Relaxed surfaces of LuBiNa2Te4 (R-3m)

Miller indices refer to the conventional cell with roughly a = 4.4 Å, c = 45.0 Å. A slab's termination, or an adsorbate's site, needn't be the most stable one. Unless it was free, the lattice is the bulk crystal's, which may come from another functional.

A (01-18) slab (4 Bi, 4 Lu, 8 Na and 16 Te atoms), relaxed in r2SCAN+rVV10 with the first 16 atoms held:
32
Lattice="4.3834 0 0 0 18.0677 0 0 0 24.876" pbc="T T F"
Te 2.192 2.758 10.847
Te 2.192 11.669 10.764
Na 0 14.015 10.824
Bi 0 0.526 10.866
Na 0 5.106 10.908
Lu 0 9.56 10.866
Te 2.192 16.363 10.884
Te 2.192 7.452 10.967
Te 0 9.542 13.909
Te 0 0.631 13.992
Lu 2.192 7.433 14.01
Na 2.192 11.888 13.968
Te 0 14.236 14.029
Bi 2.192 16.467 14.01
Na 2.192 2.979 14.052
Te 0 5.325 14.112
Te 0 13.715 7.496
Te 0 4.937 7.696
Na 2.192 16.104 7.687
Te 0 0.468 7.787
Na 2.192 7.254 7.785
Te 0 9.623 7.791
Bi 2.192 2.802 7.898
Lu 2.192 11.752 7.888
Lu 0 5.241 16.988
Bi 0 14.192 16.978
Te 2.192 7.37 17.085
Na 0 9.739 17.091
Te 2.192 16.526 17.089
Na 0 0.89 17.189
Te 2.192 12.056 17.18
Te 2.192 3.279 17.38

A (0 1 -1 11) slab (8 Bi, 8 Lu, 16 Na and 32 Te atoms), relaxed in r2SCAN+rVV10 with the first 24 atoms held:
64
Lattice="8.7667 0 0 2.1917 20.4379 0 0 0 26.3587" pbc="T T F"
Te 4.383 12.196 11.267
Te 8.767 12.196 11.267
Na 2.192 14.505 11.687
Na 6.575 14.505 11.687
Te 4.383 16.816 12.108
Te 8.767 16.816 12.108
Bi 2.192 19.023 12.433
Bi 6.575 19.023 12.433
Te 2.192 0.793 12.758
Te 6.575 0.793 12.758
Na 4.383 3.104 13.179
Na 8.767 3.104 13.179
Te 2.192 5.413 13.599
Te 6.575 5.413 13.599
Lu 4.383 7.511 13.823
Lu 8.767 7.511 13.823
Te 2.192 9.61 14.047
Te 6.575 9.61 14.047
Na 4.383 11.919 14.466
Na 8.767 11.919 14.466
Te 2.192 14.23 14.888
Te 6.575 14.23 14.888
Bi 4.383 16.438 15.213
Bi 8.767 16.438 15.213
Na 8.768 8.695 7.767
Te 2.214 10.688 8.005
Te 6.553 10.687 8.004
Lu 4.384 12.763 8.446
Te 2.193 14.761 8.362
Te 6.573 14.764 8.363
Lu 8.766 12.75 8.453
Na 4.374 17.053 8.904
Na 8.775 17.051 8.905
Te 2.192 19.464 9.337
Te 6.575 19.44 9.419
Bi 2.174 1.277 9.853
Bi 6.59 1.277 9.853
Te 4.383 3.418 9.952
Te 8.767 3.449 9.967
Na 2.24 5.614 10.455
Na 6.527 5.614 10.455
Te 4.383 7.971 10.808
Te 8.766 7.952 10.78
Lu 2.212 10.067 10.985
Lu 6.554 10.067 10.984
Te 2.191 18.651 15.547
Te 6.575 18.704 15.619
Na 2.157 0.642 16.025
Na 6.608 0.642 16.025
Lu 2.197 4.893 16.418
Lu 6.569 4.893 16.418
Te 4.383 2.864 16.535
Te 8.766 2.882 16.546
Te 8.768 6.953 16.849
Te 4.382 6.95 16.868
Na 2.19 9.304 17.231
Na 6.576 9.27 17.209
Te 4.403 11.5 17.628
Te 8.746 11.502 17.635
Bi 2.192 13.514 17.762
Bi 6.575 13.795 17.798
Te 4.32 15.897 18.245
Te 8.829 15.896 18.245
Na 6.575 17.823 18.57

A (01-15) slab (6 Bi, 6 Lu, 12 Na and 24 Te atoms), relaxed in r2SCAN+rVV10:
48
Lattice="8.7667 0 0 2.1917 16.248 0 0 0 25.7294" pbc="T T F"
Bi 6.553 3.95 7.701
Te 4.347 2.203 8.021
Te 8.827 2.233 8.036
Na 4.387 15.975 8.543
Na 8.775 16.179 8.556
Te 6.587 13.76 8.801
Te 2.188 13.772 8.853
Lu 4.395 11.975 9.695
Lu 8.764 11.97 9.695
Te 6.576 9.843 9.853
Te 2.196 9.863 9.857
Na 4.312 7.48 10.105
Na 8.833 7.485 10.106
Te 6.574 5.201 10.363
Te 2.173 5.197 10.689
Bi 8.886 2.991 10.981
Bi 4.309 2.983 11.069
Te 2.202 0.839 11.523
Te 6.543 0.814 11.62
Na 6.613 14.763 11.853
Na 2.153 14.778 11.968
Te 4.396 12.438 12.56
Te 8.759 12.424 12.564
Lu 2.192 10.335 12.865
Lu 6.575 10.335 12.865
Te 4.391 8.247 13.165
Te 8.754 8.232 13.169
Na 2.231 5.892 13.762
Na 6.537 5.908 13.876
Te 4.415 3.609 14.11
Te 8.756 3.584 14.207
Bi 2.073 1.431 14.748
Bi 6.65 1.44 14.661
Te 2.21 15.474 15.041
Te 6.576 15.47 15.366
Na 4.317 13.186 15.623
Na 8.838 13.19 15.624
Te 2.187 10.808 15.873
Te 6.574 10.827 15.876
Lu 4.386 8.7 16.035
Lu 8.755 8.696 16.034
Te 2.195 6.899 16.876
Te 6.563 6.911 16.928
Na 4.375 4.492 17.173
Na 8.763 4.695 17.186
Te 2.131 2.19 17.693
Te 6.612 2.22 17.709
Bi 4.405 0.472 18.028

A (0001) slab (2 Bi, 2 Lu, 4 Na and 8 Te atoms), relaxed in r2SCAN+rVV10 with the first 6 atoms held:
16
Lattice="4.3834 0 0 0 7.5922 0 0 0 30.2056" pbc="T T F"
Te 0 0 12.975
Te 2.192 3.796 12.975
Na 2.192 1.265 14.952
Na 0 5.061 14.952
Te 0 2.531 16.931
Te 2.192 6.327 16.931
Na 0 7.56 8.118
Te 2.192 1.31 9.592
Te 0 5.014 9.595
Lu 0 2.55 11.309
Lu 2.192 6.304 11.265
Bi 0 0.025 18.661
Bi 2.192 3.81 18.897
Te 2.192 1.195 20.619
Te 0 5.148 20.64
Na 0 2.557 22.069
